Relaxed structures: Pm-3m NbIr3(111) on Cmc21 Si2N2O(100)

2 cells of NbIr3(111) on 2 of Si2N2O(100), with [10-1] along [010]; the film is strained by +1.8% and −0.2% in the plane and −0.2% along its normal. The learned potential PET-MAD placed the film on the substrate, for up to three pairs of terminations. DFT then relaxed up to 6 Å on each side of the interface, with the rest of the substrate held and the rest of the film rigid, and the same atoms of each slab alone.

The strained slab of Pm-3m NbIr3(111) alone (36 Ir and 12 Nb atoms), relaxed in r2SCAN+rVV10:
48
Lattice="0 5.4893 0 -9.6977 0 0 0 0 25.6" pbc="T T F"
Ir -9.487 1.319 7.275
Ir -4.638 1.259 7.276
Nb -7.046 2.663 7.263
Ir -2.139 2.662 7.269
Ir -9.487 4.004 7.276
Ir -4.639 4.064 7.275
Ir -6.988 5.407 7.269
Nb -2.197 5.407 7.263
Ir -7.847 1.296 9.437
Ir -2.999 1.284 9.437
Ir -5.454 2.662 9.435
Nb -0.581 2.662 9.379
Ir -7.847 4.029 9.437
Ir -2.998 4.04 9.437
Nb -5.429 5.407 9.379
Ir -0.605 5.406 9.435
Ir -6.255 1.291 11.675
Ir -1.406 1.288 11.675
Ir -8.667 2.662 11.675
Nb -3.831 2.663 11.704
Ir -6.255 4.033 11.675
Ir -1.406 4.036 11.675
Nb -8.68 5.407 11.704
Ir -3.818 5.407 11.675
Ir -9.496 1.29 13.906
Ir -4.646 1.292 13.907
Nb -7.071 2.662 13.906
Ir -2.222 2.663 13.906
Ir -9.495 4.036 13.907
Ir -4.647 4.034 13.906
Ir -7.071 5.407 13.906
Nb -2.222 5.407 13.906
Ir -7.891 1.286 16.157
Ir -3.043 1.289 16.156
Ir -5.458 2.661 16.157
Nb -0.619 2.663 16.203
Ir -7.892 4.034 16.156
Ir -3.042 4.031 16.157
Nb -5.468 5.408 16.203
Ir -0.609 5.406 16.157
Ir -6.272 1.256 18.319
Ir -1.418 1.318 18.318
Ir -8.759 2.658 18.323
Nb -3.86 2.659 18.332
Ir -1.423 4.001 18.319
Ir -6.267 4.063 18.318
Nb -8.709 5.403 18.332
Ir -3.91 5.403 18.323
